Relaxed surfaces of NaTa2N8Si4 (Pnnm)

Miller indices refer to the conventional cell with roughly a = 5.1 Å, b = 21.2 Å, c = 3.0 Å. A slab's termination, or an adsorbate's site, needn't be the most stable one. Unless it was free, the lattice is the bulk crystal's, which may come from another functional.

A (010) slab (32 N, 4 Na, 16 Si and 8 Ta atoms), relaxed in r2SCAN:
60
Lattice="5.8918 0 0 2.9271 5.1132 0 0 0 37.0694" pbc="T T F"
Na 5.834 5.091 7.59
N 1.444 0.819 9.445
N 4.358 0.818 9.448
N 5.837 3.403 9.445
N 2.89 3.384 9.49
Si 5.845 1.681 9.998
Si 2.898 1.693 10.057
Si 4.352 4.231 10.055
Si 7.319 4.231 10.057
N 2.899 1.677 11.736
N 5.85 1.684 11.693
N 4.371 4.243 11.733
N 7.305 4.239 11.736
Ta 4.374 2.532 12.984
Ta 7.318 2.535 12.996
Ta 5.839 5.094 13.009
Ta 8.779 5.095 12.984
N 5.844 1.68 14.248
N 2.905 1.688 14.286
N 4.359 4.235 14.251
N 7.318 4.239 14.286
Si 5.853 1.685 15.913
Si 4.37 4.242 15.916
Si 2.89 1.676 15.964
Si 7.3 4.232 15.964
N 1.413 0.82 16.529
N 5.823 3.375 16.529
N 4.389 0.837 16.568
N 2.907 3.393 16.572
Na 0 0 18.535
Na 4.41 2.556 18.535
N 2.997 1.737 20.541
N 5.912 1.72 20.501
N 4.43 4.276 20.497
N 7.406 4.294 20.541
Si 1.52 0.88 21.106
Si 5.928 3.438 21.106
Si 4.449 0.871 21.156
Si 2.967 3.428 21.154
N 1.504 0.869 22.784
N 4.457 0.876 22.822
N 2.978 3.435 22.818
N 5.911 3.431 22.784
Ta 0.036 0.025 24.085
Ta 2.983 0.022 24.074
Ta 1.497 2.576 24.061
Ta 4.449 2.575 24.085
N 1.511 0.88 25.333
N 2.965 3.427 25.336
N 5.924 3.431 25.333
N 4.451 0.873 25.376
Si 1.511 0.864 27.012
Si 2.985 3.439 27.014
Si 5.91 3.439 27.012
Si 4.456 0.876 27.071
N 2.965 1.738 27.625
N 5.944 1.738 27.621
N 4.446 4.286 27.58
N 7.391 4.267 27.625
Na 1.503 2.579 29.48

A (010) slab (16 N, 2 Na, 8 Si and 4 Ta atoms), relaxed in r2SCAN with the first 17 atoms held:
30
Lattice="2.9553 0 0 0 5.097 0 0 0 35.1037" pbc="T T F"
N 0 1.753 12.281
N 1.478 4.287 12.319
Si 0 1.74 13.946
Si 1.478 4.307 13.996
N 1.478 0.918 14.56
N 0 3.431 14.603
Na 1.478 2.548 16.569
N 0 1.666 18.535
N 1.478 4.179 18.578
Si 1.478 0.79 19.141
Si 0 3.357 19.192
N 1.478 0.81 20.819
N 0 3.344 20.857
Ta 1.478 2.504 22.123
Ta 0 5.052 22.1
N 1.478 0.796 23.366
N 0 3.359 23.404
N 1.478 0.901 7.554
N 0 3.45 7.559
Si 0 1.748 8.033
Si 1.478 4.298 8.034
N 0 1.74 9.772
N 1.478 4.3 9.774
Ta 0 0.039 11.025
Ta 1.478 2.601 11.01
Si 1.478 0.807 25.031
Si 0 3.339 25.08
N 0 1.63 25.645
N 1.478 4.214 25.688
Na 0 0.011 27.696
